Relaxed point defects in Al17O21N3 (P1)

Each is one defect in a periodic cell, named by the atoms that it adds and removes. Nearby atoms may have rearranged, and its site needn't be the most stable one. Unless it was free, the lattice is the bulk crystal's, which may come from another functional.

Al in place of one O atom (Al35N6O41, charge +1), loosely relaxed in r2SCAN:
82
Lattice="2.8381 -3.8657 -8.3717 5.5998 -7.9232 0.0009 -5.7124 -7.9225 -0.0019" pbc="T T T"
Al -0.065 -15.749 -8.333
O 2.768 -13.748 -8.258
O -0.021 -13.865 -8.17
O 5.594 -13.623 -8.243
O 2.857 -5.78 -8.236
Al 1.381 -5.923 -7.064
O 1.263 -15.705 -6.968
Al 4.242 -13.842 -7.031
O -1.546 -11.876 -6.968
O 1.451 -11.885 -6.962
O 4.049 -11.871 -6.981
O 7.131 -11.841 -6.95
Al 5.592 -10.868 -6.98
Al -0.047 -10.815 -7.003
Al 2.815 -8.774 -6.963
O 4.339 -7.751 -6.958
Al 2.811 -16.69 -6.912
Al -1.472 -13.768 -6.933
Al 1.373 -13.787 -6.93
O 1.43 -7.729 -6.869
O 4.198 -15.644 -6.818
O -0.04 -13.873 -5.651
O 2.78 -13.737 -5.664
O 0.001 -5.87 -5.679
O 2.841 -5.778 -5.664
O -2.755 -9.929 -5.604
O 5.481 -9.746 -5.625
Al 0.042 -7.864 -5.62
Al 0.003 -15.827 -5.494
Al 2.758 -11.829 -5.524
O 2.813 -9.883 -5.541
O -0.064 -9.797 -5.521
Al 2.769 -3.859 -5.508
O 4.141 -11.745 -4.261
Al 4.189 -9.828 -4.251
O 4.272 -7.874 -4.256
Al 0.048 -12.793 -4.152
O -1.487 -11.866 -4.235
N 1.5 -11.737 -4.174
Al -1.488 -9.865 -4.169
Al 1.366 -9.843 -4.163
O -1.356 -7.903 -4.217
Al 2.741 -6.889 -4.186
N 1.277 -15.876 -4.102
Al 2.753 -14.803 -4.116
N 1.271 -7.942 -4.149
Al 0.041 -4.835 -4.139
N 1.514 -3.762 -4.105
Al -4.101 -9.809 -3.709
O 5.422 -9.736 -2.964
O 2.807 -9.891 -2.865
O -0.049 -9.829 -2.867
Al -2.853 -11.771 -2.806
Al -0.086 -7.871 -2.804
Al -0.085 -15.762 -2.749
O -0.081 -13.815 -2.67
O 2.78 -13.691 -2.659
Al 2.776 -11.773 -2.687
O 0.011 -5.952 -2.688
O 2.835 -5.813 -2.682
O -1.274 -3.961 -1.581
Al -3.033 -8.951 -1.461
Al 0.214 -2.829 -1.505
Al -1.48 -13.873 -1.396
O -1.582 -11.907 -1.359
O 1.356 -11.885 -1.442
Al -0.059 -10.87 -1.417
Al 2.842 -8.848 -1.386
N -1.414 -7.862 -1.422
N 4.309 -7.797 -1.384
Al 1.393 -5.946 -1.403
Al 1.392 -13.703 -1.264
O 1.298 -7.824 -1.333
O -4.394 -7.645 -1.283
Al -1.469 -5.861 -1.318
O 1.545 -4.119 -1.284
Al -0.141 -7.939 -0.058
Al -0.135 -15.807 -0.014
O -0.097 -13.804 -0.033
O 0.006 -5.983 -0.04
O -2.837 -5.925 -0.041
O 2.808 -5.872 -0.045

Al in place of one O atom (Al35N6O41, charge +3), loosely relaxed in r2SCAN:
82
Lattice="2.8381 -3.8657 -8.3717 5.5998 -7.9232 0.0009 -5.7124 -7.9225 -0.0019" pbc="T T T"
O -0.007 -13.823 -8.253
O 2.904 -5.833 -8.268
O 2.802 -13.744 -8.248
O 5.634 -13.654 -8.232
O 1.304 -15.691 -6.984
Al 4.27 -13.886 -7.035
O 1.501 -11.88 -6.952
O 4.107 -11.87 -6.961
O 7.179 -11.874 -6.962
Al 5.643 -10.886 -6.975
Al -0.007 -10.836 -6.968
O 4.41 -7.766 -6.96
Al 1.403 -5.954 -7.047
Al 2.838 -16.715 -6.906
Al -1.434 -13.79 -6.945
Al 1.422 -13.771 -6.93
O -1.527 -11.894 -6.947
Al 2.873 -8.791 -6.915
O 1.478 -7.757 -6.857
O 4.227 -15.687 -6.794
O -0.029 -13.838 -5.664
O 2.82 -13.74 -5.658
O 0.029 -5.921 -5.681
O 2.906 -5.82 -5.659
Al 0.08 -7.885 -5.614
Al 0.004 -15.78 -5.515
Al 2.808 -11.839 -5.498
O -2.785 -9.92 -5.491
O 2.893 -9.901 -5.502
O -0.05 -9.812 -5.5
O 5.625 -9.787 -5.54
Al 2.818 -3.924 -5.522
N 1.274 -15.874 -4.154
O 4.186 -11.764 -4.216
N 1.519 -11.744 -4.166
Al -4.247 -9.854 -4.16
Al 4.236 -9.873 -4.159
Al -1.412 -9.836 -4.156
O -1.351 -7.943 -4.166
O 4.315 -7.94 -4.223
Al 2.78 -6.93 -4.172
Al 0.069 -4.887 -4.166
N 1.539 -3.83 -4.172
Al 2.758 -14.816 -4.134
Al 0.054 -12.779 -4.124
O -1.495 -11.779 -4.146
Al 1.406 -9.859 -4.134
N 1.302 -7.967 -4.131
O 5.63 -9.829 -2.861
Al -0.029 -15.796 -2.761
O -2.801 -9.943 -2.809
O 2.867 -9.928 -2.828
O -0.064 -9.843 -2.839
Al -0.019 -7.863 -2.78
Al 2.802 -3.925 -2.817
O -0.056 -13.85 -2.654
Al 2.723 -11.822 -2.665
O 0.053 -5.93 -2.672
O 2.858 -5.819 -2.661
O 2.772 -13.749 -2.645
O -1.391 -4.041 -1.519
O 1.328 -11.933 -1.426
Al -0.118 -10.942 -1.389
Al 2.862 -8.863 -1.361
Al -2.775 -8.805 -1.376
N -1.283 -7.806 -1.378
N 4.359 -7.847 -1.395
Al 4.256 -6.004 -1.381
Al 1.409 -5.927 -1.382
Al -0.01 -2.99 -1.416
Al 1.409 -13.749 -1.262
O -4.32 -7.84 -1.322
O 1.363 -7.808 -1.317
Al -1.457 -5.895 -1.291
O 1.553 -3.994 -1.327
O -0.05 -13.884 -0.013
Al -2.817 -11.87 -0.004
Al -5.699 -7.936 -0.024
Al -0.034 -7.922 -0.017
O -2.844 -6.007 -0.041
O 0.068 -5.942 -0.023
O 2.836 -5.853 -0.044

Al in place of one O atom (Al35N6O41, charge +5), loosely relaxed in r2SCAN:
82
Lattice="2.8381 -3.8657 -8.3717 5.5998 -7.9232 0.0009 -5.7124 -7.9225 -0.0019" pbc="T T T"
O 2.838 -9.927 -8.356
O 2.725 -17.83 -8.344
Al 5.644 -7.896 -8.338
O 2.853 -5.88 -8.258
O -0.041 -13.864 -8.232
O 2.796 -13.737 -8.214
O 5.527 -13.644 -8.144
O 1.279 -15.704 -6.965
Al 4.221 -14.184 -7.048
Al -0.035 -10.867 -6.96
Al 1.399 -6.039 -7.033
Al 2.729 -16.828 -6.874
Al 1.383 -13.827 -6.92
O 7.198 -12.001 -6.902
O -1.526 -11.94 -6.93
O 1.564 -11.907 -6.927
Al 2.878 -8.865 -6.902
O 1.457 -7.845 -6.859
O 4.374 -7.79 -6.933
Al 4.247 -5.912 -6.943
O 4.191 -15.89 -6.765
Al 5.955 -11.326 -5.861
O 2.855 -13.75 -5.684
O -0.003 -6.031 -5.69
O -0.035 -13.844 -5.644
Al 0.081 -8.007 -5.605
O 2.895 -5.887 -5.636
Al -0.004 -15.769 -5.485
Al -2.796 -11.932 -5.506
O 2.872 -9.985 -5.478
O -0.051 -9.906 -5.453
Al 2.66 -11.901 -5.385
O -2.837 -9.989 -5.44
O 5.639 -9.69 -5.444
O 4.43 -11.804 -4.803
N 1.429 -3.865 -4.283
O -1.374 -7.99 -4.17
O 4.286 -7.939 -4.198
N 1.249 -15.836 -4.096
Al 2.748 -14.84 -4.082
Al 0.005 -12.845 -4.066
O -1.538 -11.828 -4.12
Al -1.45 -9.887 -4.135
Al 1.375 -9.894 -4.085
Al -4.241 -9.781 -4.065
Al 4.203 -9.813 -4.142
N 1.274 -8.013 -4.106
Al 2.753 -6.971 -4.146
Al 0.07 -5.118 -4.104
N 1.494 -11.794 -4.038
O 5.587 -9.866 -2.864
O -2.874 -10.004 -2.809
O 2.846 -9.982 -2.789
O -0.1 -9.882 -2.815
Al -0.071 -7.924 -2.779
Al 2.74 -3.98 -2.791
Al -0.092 -15.783 -2.729
O 2.761 -5.849 -2.701
O -0.107 -13.872 -2.593
O 2.721 -13.74 -2.62
O -0.011 -6.013 -2.606
Al 2.569 -11.823 -2.463
O -1.434 -4.068 -1.582
O -1.631 -11.935 -1.365
Al -0.14 -10.931 -1.368
Al -2.893 -8.874 -1.364
N -1.423 -7.863 -1.446
N 4.296 -7.877 -1.389
O 1.457 -4.007 -1.363
Al -0.057 -3.008 -1.415
O 1.252 -11.965 -1.273
Al 2.805 -8.854 -1.291
O -4.397 -7.883 -1.288
Al 1.398 -5.984 -1.299
Al 4.155 -6.022 -1.316
Al -1.526 -5.931 -1.294
Al 1.324 -13.822 -1.204
O 1.258 -7.886 -1.244
Al -0.235 -7.976 -0.135
O 2.77 -5.821 -0.123
Al 5.523 -7.974 -0.001
O -2.875 -6.052 -0.032

Al in place of one O atom (Al35N6O41, charge -1), loosely relaxed in r2SCAN:
82
Lattice="2.8381 -3.8657 -8.3717 5.5998 -7.9232 0.0009 -5.7124 -7.9225 -0.0019" pbc="T T T"
Al 2.793 -11.748 -8.353
O 5.514 -10.04 -8.365
O 2.836 -9.83 -8.357
O 3.038 -17.98 -8.307
O 5.63 -13.6 -8.183
O 2.866 -5.854 -8.24
O -0.033 -13.787 -8.133
O 2.913 -13.552 -8.107
Al 2.751 -16.584 -7.225
Al 4.27 -13.822 -6.952
Al -0.074 -10.855 -6.995
Al 1.405 -5.931 -6.999
Al 1.386 -13.742 -6.865
O -1.524 -11.965 -6.908
O 7.181 -11.904 -6.928
O 1.472 -11.841 -6.899
Al 5.641 -10.919 -6.896
Al 2.839 -8.781 -6.895
O 1.42 -7.751 -6.863
Al 4.273 -5.947 -6.927
O 1.225 -15.601 -6.84
O 4.199 -15.633 -6.787
O 4.096 -11.842 -6.825
O 4.265 -7.761 -6.774
O -0.074 -13.804 -5.579
O 2.796 -13.714 -5.58
O -2.824 -9.884 -5.573
Al 0.024 -7.893 -5.622
O 0.014 -5.9 -5.631
O 2.859 -5.819 -5.641
Al -0.062 -15.771 -5.529
Al 2.781 -11.823 -5.461
O 2.857 -9.895 -5.461
O -0.085 -9.814 -5.532
O 5.589 -9.796 -5.485
Al 2.823 -3.899 -5.514
N 1.205 -15.852 -4.151
O -1.508 -11.76 -4.166
O 4.158 -11.753 -4.153
Al -4.249 -9.826 -4.209
Al -1.456 -9.837 -4.186
N 1.266 -7.97 -4.175
O -1.366 -7.934 -4.176
O 4.279 -7.945 -4.162
Al 2.743 -6.946 -4.178
N 1.531 -3.818 -4.174
Al 2.714 -14.859 -4.126
Al 0.016 -12.762 -4.064
N 1.498 -11.732 -4.141
Al 1.374 -9.85 -4.128
Al 4.221 -9.842 -4.119
Al 0.07 -4.872 -4.103
O -2.87 -9.846 -2.973
O -0.025 -9.81 -2.885
O 2.847 -9.899 -2.798
O 5.589 -9.833 -2.847
Al -0.019 -7.879 -2.768
Al -0.011 -15.799 -2.722
O 2.759 -13.772 -2.656
Al 2.726 -11.82 -2.667
O -0.009 -5.961 -2.66
O 2.74 -5.93 -2.706
Al 2.75 -3.931 -2.704
O -0.042 -13.848 -2.608
O -1.45 -4.049 -1.5
O 1.409 -11.906 -1.437
Al -2.659 -9.02 -1.372
N 4.388 -7.854 -1.369
N -1.291 -7.827 -1.365
O 1.312 -4.044 -1.4
Al -0.071 -2.992 -1.4
Al 1.407 -13.747 -1.264
Al -0.017 -10.827 -1.26
Al 2.856 -8.806 -1.321
O -4.262 -7.978 -1.339
O 1.31 -7.841 -1.341
Al 4.156 -5.983 -1.289
Al -1.468 -5.925 -1.307
Al 1.42 -5.877 -1.3
Al -1.974 -11.675 -0.445
O -2.816 -6.012 -0.054
Al -5.635 -7.986 -0.025

Al in place of one O atom (Al35N6O41, charge -3), loosely relaxed in r2SCAN:
82
Lattice="2.8381 -3.8657 -8.3717 5.5998 -7.9232 0.0009 -5.7124 -7.9225 -0.0019" pbc="T T T"
Al 2.771 -11.794 -8.352
O 2.836 -9.843 -8.353
O 3.059 -17.972 -8.33
O 5.504 -10.048 -8.347
O 5.613 -13.59 -8.185
O 2.846 -5.858 -8.236
O -0.033 -13.716 -8.017
O 2.806 -13.546 -7.99
Al 2.734 -16.547 -7.282
Al 4.228 -13.822 -6.976
O -1.565 -11.948 -6.953
Al -0.089 -10.872 -6.987
Al 1.393 -5.922 -7.01
Al -1.438 -13.834 -6.867
O 7.157 -11.901 -6.938
Al 5.623 -10.914 -6.89
Al 2.845 -8.779 -6.903
O 1.423 -7.743 -6.878
O 1.229 -15.564 -6.794
O 4.193 -15.622 -6.806
Al 1.37 -13.7 -6.773
O 1.462 -11.798 -6.844
O 4.091 -11.841 -6.802
O 4.265 -7.744 -6.76
O -2.873 -9.838 -5.651
O -0.075 -9.762 -5.586
Al 0.022 -7.869 -5.637
O 0.01 -5.893 -5.641
O 2.833 -5.811 -5.649
Al 2.796 -3.863 -5.56
Al -0.056 -15.729 -5.484
O -0.106 -13.79 -5.489
O 2.792 -13.699 -5.51
O 2.864 -9.881 -5.457
O 5.578 -9.799 -5.476
Al 2.774 -11.818 -5.431
O -1.531 -11.649 -4.427
Al -1.466 -9.799 -4.279
Al -4.237 -9.841 -4.228
N 1.276 -7.952 -4.192
O 4.278 -7.954 -4.159
O -1.365 -7.904 -4.21
Al 2.756 -6.939 -4.186
N 1.556 -3.82 -4.166
N 1.225 -15.903 -4.147
Al 2.699 -14.864 -4.107
N 1.502 -11.708 -4.108
O 4.175 -11.743 -4.141
Al 1.368 -9.835 -4.135
Al 4.219 -9.838 -4.113
Al 0.089 -4.868 -4.092
Al -0.093 -12.621 -3.79
O -2.832 -9.841 -3.035
O -0.056 -9.758 -2.972
O 2.856 -9.885 -2.784
O 5.584 -9.845 -2.841
Al -0.023 -7.894 -2.773
Al 0.043 -15.856 -2.694
O 2.811 -13.788 -2.652
Al -2.811 -11.818 -2.686
O 0.002 -5.976 -2.665
O 2.753 -5.945 -2.717
O 0.139 -14.037 -2.599
Al 2.721 -11.818 -2.642
Al -0.219 -11.227 -1.613
O -1.448 -4.058 -1.489
Al -1.456 -13.792 -1.375
O 1.474 -11.965 -1.379
Al -2.582 -9.147 -1.354
N -1.291 -7.846 -1.372
N 4.393 -7.826 -1.37
O 1.262 -4.066 -1.421
Al -0.076 -2.996 -1.392
Al 1.461 -13.799 -1.273
Al 2.857 -8.783 -1.316
O -4.228 -8.079 -1.317
O 1.305 -7.846 -1.337
Al -1.443 -5.945 -1.307
Al 1.459 -5.873 -1.301
Al -2.079 -11.633 -0.339
O -2.79 -6.051 -0.054
Al -5.629 -7.985 -0.041

Al in place of one O atom (Al35N6O41, charge +2, atomic moments summing to 0.4 μB), loosely relaxed in r2SCAN:
82
Lattice="2.8381 -3.8657 -8.3717 5.5998 -7.9232 0.0009 -5.7124 -7.9225 -0.0019" pbc="T T T"
Al -0.061 -15.731 -8.337
O 2.774 -13.739 -8.256
O 2.863 -5.795 -8.254
O -0.027 -13.846 -8.178
O 5.596 -13.628 -8.243
Al 1.376 -5.929 -7.061
O 1.264 -15.689 -6.97
Al 4.241 -13.849 -7.032
O -1.559 -11.868 -6.958
O 1.465 -11.87 -6.958
O 4.067 -11.854 -6.974
O 7.14 -11.851 -6.956
Al 5.608 -10.863 -6.974
Al -0.042 -10.823 -7.003
Al 2.804 -16.688 -6.917
Al -1.465 -13.764 -6.943
Al 1.378 -13.768 -6.932
Al 2.82 -8.779 -6.946
O 4.354 -7.759 -6.946
O 1.435 -7.734 -6.87
O 4.194 -15.653 -6.81
O 2.788 -13.726 -5.665
O 0.001 -5.888 -5.683
O 2.862 -5.793 -5.665
O -0.053 -13.842 -5.649
Al 0.045 -7.868 -5.623
Al -0.016 -15.777 -5.502
Al 2.774 -11.822 -5.515
O -2.823 -9.909 -5.547
O 2.852 -9.88 -5.523
O -0.078 -9.798 -5.524
O 5.587 -9.76 -5.549
Al 2.788 -3.897 -5.516
O -1.504 -11.806 -4.201
N 1.502 -11.726 -4.173
O 4.157 -11.741 -4.242
Al -1.46 -9.846 -4.173
Al 1.377 -9.838 -4.157
Al 4.203 -9.838 -4.192
O -1.368 -7.917 -4.204
O 4.283 -7.9 -4.233
Al 2.748 -6.893 -4.172
Al 0.043 -4.857 -4.153
N 1.264 -15.853 -4.131
Al 2.747 -14.797 -4.129
Al 0.038 -12.769 -4.138
Al -4.215 -9.821 -4.079
N 1.275 -7.945 -4.148
N 1.518 -3.792 -4.139
O -0.064 -9.829 -2.86
O 5.53 -9.77 -2.919
Al -0.065 -15.763 -2.752
Al -2.906 -11.736 -2.792
O 2.828 -9.898 -2.848
Al -0.072 -7.864 -2.801
O -0.081 -13.819 -2.669
O 2.765 -13.707 -2.662
Al 2.741 -11.79 -2.676
O 0.01 -5.941 -2.685
O 2.822 -5.799 -2.674
O -1.339 -3.99 -1.555
Al -2.94 -8.927 -1.494
Al 0.083 -2.905 -1.458
Al -1.487 -13.872 -1.403
O -1.597 -11.903 -1.357
O 1.336 -11.9 -1.439
Al -0.067 -10.873 -1.407
Al 2.837 -8.838 -1.375
N -1.382 -7.846 -1.415
N 4.314 -7.801 -1.392
Al 1.386 -5.929 -1.401
Al 1.385 -13.723 -1.27
O 1.305 -7.812 -1.331
O -4.38 -7.715 -1.311
Al -1.486 -5.88 -1.314
O 1.517 -4.062 -1.297
Al -0.133 -15.815 -0.025
O -0.091 -13.83 -0.025
Al -0.115 -7.926 -0.045
O -2.854 -5.951 -0.048
O 0.011 -5.964 -0.039
O 2.8 -5.851 -0.037

Al in place of one O atom (Al35N6O41, charge +4, atomic moments summing to 0.4 μB), loosely relaxed in r2SCAN:
82
Lattice="2.8381 -3.8657 -8.3717 5.5998 -7.9232 0.0009 -5.7124 -7.9225 -0.0019" pbc="T T T"
O 2.749 -17.811 -8.354
O 2.867 -9.896 -8.355
Al 2.819 -3.928 -8.368
Al 5.657 -7.863 -8.319
O -0.037 -13.871 -8.22
O 2.799 -13.762 -8.211
O 5.551 -13.631 -8.157
O 2.862 -5.882 -8.236
O 1.271 -15.731 -6.959
Al 4.233 -14.08 -7.007
Al 5.694 -10.892 -6.954
Al 1.374 -5.994 -7
Al 2.777 -16.804 -6.869
Al 1.384 -13.826 -6.905
O -1.545 -11.943 -6.918
O 1.528 -11.921 -6.919
O 7.174 -11.928 -6.924
Al -0.041 -10.878 -6.938
Al 2.835 -8.849 -6.887
O 4.37 -7.811 -6.922
Al 4.238 -5.908 -6.909
O 4.194 -15.817 -6.767
O 1.44 -7.807 -6.833
O 2.829 -13.759 -5.662
O -0.029 -5.985 -5.661
O -0.05 -13.879 -5.637
Al 0.061 -7.964 -5.581
O 2.871 -5.873 -5.625
Al -0.026 -15.823 -5.475
O -2.823 -9.983 -5.452
O 2.865 -9.99 -5.489
O -0.069 -9.877 -5.456
O 5.603 -9.824 -5.509
Al 2.795 -3.98 -5.476
Al 2.685 -11.898 -5.378
O 4.151 -11.817 -4.247
O -1.381 -7.998 -4.157
O 4.278 -7.996 -4.196
N 1.246 -15.919 -4.123
Al 2.732 -14.871 -4.093
Al -0.01 -12.844 -4.082
O -1.536 -11.833 -4.117
N 1.443 -11.794 -4.078
Al -1.456 -9.897 -4.124
Al 1.362 -9.905 -4.081
Al 4.207 -9.925 -4.133
N 1.274 -8.021 -4.098
Al 2.747 -6.978 -4.134
Al 0.033 -4.941 -4.144
N 1.503 -3.89 -4.133
Al 1.434 -1.987 -4.119
O -2.845 -10 -2.783
O 2.827 -9.979 -2.788
O -0.102 -9.878 -2.801
O 5.591 -9.878 -2.837
Al -0.071 -7.899 -2.777
Al 2.772 -3.984 -2.773
Al -0.07 -15.843 -2.732
O -0.085 -13.907 -2.62
O 2.73 -13.784 -2.624
Al 2.674 -11.864 -2.595
O 0.004 -5.983 -2.64
O 2.808 -5.885 -2.631
O -1.43 -4.082 -1.49
O 1.311 -11.976 -1.351
Al -0.085 -10.949 -1.369
Al -2.845 -8.867 -1.363
N -1.366 -7.855 -1.397
N 4.317 -7.886 -1.362
Al 1.374 -5.975 -1.352
Al 4.224 -6.032 -1.359
Al -0.045 -3.035 -1.389
O -1.606 -11.981 -1.327
Al 2.823 -8.89 -1.329
O -4.365 -7.888 -1.294
O 1.301 -7.863 -1.25
Al -1.508 -5.934 -1.282
O 1.497 -4.048 -1.287
Al 1.368 -13.808 -1.227
Al -0.159 -7.97 -0.066
O -2.87 -6.066 -0.016
O 2.802 -5.894 -0.015

Al in place of one O atom (Al35N6O41, charge -2, atomic moments summing to 0.4 μB), loosely relaxed in r2SCAN:
82
Lattice="2.8381 -3.8657 -8.3717 5.5998 -7.9232 0.0009 -5.7124 -7.9225 -0.0019" pbc="T T T"
Al 2.788 -11.778 -8.361
O 5.52 -10.033 -8.363
O 2.844 -9.836 -8.356
O 3.04 -17.972 -8.324
O 5.627 -13.6 -8.188
O 2.859 -5.854 -8.237
O 2.867 -13.566 -8.084
O -0.048 -13.723 -8.046
Al 2.733 -16.546 -7.279
Al 4.249 -13.826 -6.979
Al -0.078 -10.867 -6.992
Al 1.4 -5.928 -7.005
O -1.553 -11.944 -6.917
O 7.164 -11.901 -6.933
O 1.477 -11.821 -6.876
Al 5.632 -10.91 -6.898
Al 2.845 -8.779 -6.9
O 1.422 -7.75 -6.871
Al 4.268 -5.919 -6.879
O 1.217 -15.574 -6.805
O 4.195 -15.631 -6.799
Al 1.381 -13.721 -6.83
O 4.095 -11.844 -6.823
O 4.265 -7.744 -6.758
O 2.795 -13.706 -5.556
O -2.851 -9.865 -5.604
O -0.081 -9.796 -5.555
Al 0.02 -7.885 -5.633
O 0.009 -5.9 -5.641
O 2.838 -5.815 -5.641
Al -0.06 -15.743 -5.496
O -0.093 -13.782 -5.508
O 2.862 -9.889 -5.461
O 5.581 -9.796 -5.482
Al 2.802 -3.876 -5.536
Al 2.78 -11.82 -5.449
O -1.542 -11.712 -4.284
O 4.167 -11.75 -4.151
Al -4.245 -9.83 -4.219
Al -1.468 -9.816 -4.235
N 1.267 -7.966 -4.185
O 4.276 -7.952 -4.156
O -1.365 -7.92 -4.194
Al 2.745 -6.947 -4.182
N 1.537 -3.817 -4.166
N 1.216 -15.875 -4.142
Al 2.708 -14.861 -4.123
N 1.503 -11.721 -4.124
Al 1.373 -9.845 -4.13
Al 4.22 -9.843 -4.116
Al 0.078 -4.873 -4.103
Al -0.031 -12.691 -3.93
O -2.854 -9.843 -3.003
O -0.042 -9.786 -2.924
O 2.852 -9.895 -2.791
O 5.587 -9.84 -2.841
Al -0.02 -7.886 -2.77
Al 0.014 -15.83 -2.706
O 2.786 -13.78 -2.657
Al -2.883 -11.834 -2.707
Al 2.726 -11.82 -2.653
O 0.001 -5.966 -2.664
O 2.751 -5.937 -2.718
O 0.045 -13.954 -2.604
O -1.441 -4.056 -1.497
O 1.451 -11.943 -1.4
Al -0.128 -11.026 -1.43
Al -2.612 -9.097 -1.353
N -1.29 -7.835 -1.371
N 4.39 -7.842 -1.367
O 1.303 -4.052 -1.4
Al -0.065 -2.995 -1.394
Al -1.5 -13.852 -1.334
Al 1.437 -13.789 -1.271
Al 2.858 -8.798 -1.319
O -4.241 -8.02 -1.324
O 1.313 -7.841 -1.343
Al -1.452 -5.937 -1.306
Al 1.443 -5.876 -1.306
Al -2.044 -11.658 -0.397
O -2.801 -6.034 -0.054
Al -5.635 -7.984 -0.027

Al in place of one N atom (Al35N5O42, charge +2), loosely relaxed in r2SCAN:
82
Lattice="2.8381 -3.8657 -8.3717 5.5998 -7.9232 0.0009 -5.7124 -7.9225 -0.0019" pbc="T T T"
O 2.856 -17.652 -8.37
Al -2.827 -11.728 -8.367
O 2.857 -9.746 -8.358
O 2.834 -13.736 -8.252
O 2.868 -5.768 -8.25
O -0.047 -13.613 -8.228
O 5.598 -13.925 -7.88
Al 1.34 -13.85 -7.05
Al -1.399 -13.851 -7.015
O 1.511 -11.857 -6.994
O 4.103 -11.882 -6.951
O 7.166 -11.865 -6.963
Al -0.011 -10.838 -6.978
O 1.362 -15.677 -6.888
O -1.56 -11.832 -6.933
Al 5.627 -10.896 -6.901
Al 2.879 -8.758 -6.87
Al 1.443 -5.945 -6.866
Al 2.794 -16.678 -6.844
Al 4.201 -13.899 -6.848
O 1.475 -7.758 -6.785
O 4.297 -7.747 -6.773
O 4.203 -15.704 -6.697
O -0.059 -13.84 -5.677
Al 0.025 -15.784 -5.622
O 2.793 -13.726 -5.649
Al 2.753 -11.819 -5.6
Al 0.078 -7.889 -5.572
O 2.889 -5.778 -5.628
Al -2.868 -11.82 -5.483
O -2.804 -9.904 -5.458
O 2.887 -9.918 -5.512
O -0.051 -9.806 -5.501
O 5.601 -9.79 -5.492
O 0.025 -5.931 -5.516
N 1.44 -11.786 -4.288
O 4.179 -11.814 -4.254
N 1.246 -15.853 -4.155
Al 2.746 -14.847 -4.171
Al -0.015 -12.793 -4.188
O -1.507 -11.751 -4.166
Al 1.392 -9.869 -4.159
Al 4.227 -9.849 -4.155
Al 2.774 -6.903 -4.161
Al -4.244 -9.823 -4.12
Al -1.417 -9.828 -4.137
N 1.315 -7.962 -4.105
O -1.35 -7.938 -4.136
O 4.285 -7.924 -4.057
Al 0.1 -4.858 -4.096
N 1.558 -3.799 -4.126
Al 2.749 -11.989 -3.023
O 2.834 -10.155 -3.017
O -0.04 -9.812 -2.855
Al -0.006 -15.693 -2.773
O -2.81 -9.884 -2.8
O 5.603 -9.755 -2.817
Al 0.003 -7.811 -2.757
O 2.79 -13.754 -2.659
Al -2.904 -11.778 -2.67
O 0.027 -13.773 -2.632
O 2.881 -5.873 -2.608
O -0.017 -5.847 -2.609
O -1.454 -11.886 -1.487
O -1.484 -3.871 -1.479
O 1.524 -11.744 -1.441
Al -0.054 -10.843 -1.407
N -1.293 -7.786 -1.381
O 1.463 -3.97 -1.39
Al 0.057 -2.926 -1.389
Al -1.365 -13.66 -1.292
Al 1.441 -13.689 -1.26
Al -2.784 -8.786 -1.34
Al 3.099 -7.978 -1.269
O -4.347 -7.778 -1.325
O 1.27 -7.645 -1.335
Al -1.435 -5.893 -1.268
Al 1.391 -5.768 -1.272
Al 2.912 -10.371 -1.172
O 2.898 -6.226 -0.119
Al -0.034 -7.913 -0.027
O -2.832 -5.959 -0.048

Al in place of one N atom (Al35N5O42, charge +4), loosely relaxed in r2SCAN:
82
Lattice="2.8381 -3.8657 -8.3717 5.5998 -7.9232 0.0009 -5.7124 -7.9225 -0.0019" pbc="T T T"
Al -2.843 -11.775 -8.363
Al 2.848 -11.777 -8.351
O 2.947 -13.755 -8.329
O 2.935 -9.83 -8.335
O 2.869 -5.773 -8.283
O 0.016 -13.613 -8.223
O 5.652 -13.713 -8.031
O 1.463 -15.634 -6.958
Al -1.363 -13.836 -7.026
Al 1.384 -13.803 -7.005
O 7.194 -11.848 -6.978
Al 0.003 -10.862 -6.977
Al 5.65 -10.903 -6.974
Al 1.467 -5.936 -6.973
Al 2.872 -16.676 -6.885
O -1.534 -11.851 -6.948
O 1.554 -11.865 -6.935
O 4.116 -11.885 -6.896
Al 2.915 -8.78 -6.855
O 4.28 -15.668 -6.751
Al 4.291 -13.855 -6.796
O 1.51 -7.75 -6.791
O 4.318 -7.735 -6.711
Al 0.144 -15.807 -5.747
O -0.004 -13.822 -5.661
O 2.904 -5.752 -5.693
O 2.836 -13.714 -5.631
Al 0.104 -7.896 -5.588
Al -2.848 -11.809 -5.516
Al 2.792 -11.827 -5.499
O -2.779 -9.889 -5.482
O -0.025 -9.818 -5.495
O 5.617 -9.781 -5.517
O 0.075 -5.918 -5.543
O 2.901 -9.897 -5.417
Al 2.712 -6.848 -4.315
N 1.238 -15.851 -4.203
Al 2.748 -14.828 -4.153
O -1.485 -11.75 -4.166
Al 1.377 -9.873 -4.173
Al 4.281 -9.854 -4.152
Al -4.241 -9.827 -4.162
Al -1.423 -9.828 -4.162
Al 0.037 -12.775 -4.143
O 4.194 -11.753 -4.145
N 1.536 -11.74 -4.126
N 1.328 -7.987 -4.084
O -1.341 -7.932 -4.148
Al 0.12 -4.867 -4.062
N 1.578 -3.808 -4.149
O 4.134 -7.947 -3.851
Al 0.06 -15.706 -2.8
Al 2.842 -11.913 -2.783
O -2.804 -9.851 -2.811
O -0.058 -9.839 -2.828
O 5.602 -9.755 -2.824
Al -0.016 -7.843 -2.763
Al -2.975 -11.707 -2.684
O -0.029 -13.818 -2.603
O 2.763 -13.762 -2.63
O 2.867 -9.873 -2.646
O 2.829 -6.08 -2.589
O 0.092 -5.947 -2.584
Al 3.152 -7.992 -2.119
O -1.63 -11.975 -1.502
O -1.437 -4.036 -1.49
O 1.349 -11.713 -1.392
Al -0.315 -10.923 -1.426
O 1.417 -3.939 -1.42
Al -0.043 -2.958 -1.393
Al 1.414 -13.716 -1.252
Al -2.778 -8.767 -1.327
O 1.468 -8.128 -1.319
O -4.367 -7.795 -1.337
N -1.239 -7.802 -1.346
Al -1.46 -13.72 -1.238
Al -1.428 -5.904 -1.248
Al 1.438 -5.705 -1.228
Al 1.932 -9.995 -1.075
O 2.831 -6.096 -0.088
O -0.032 -13.849 -0.019
O -2.848 -5.994 -0.041
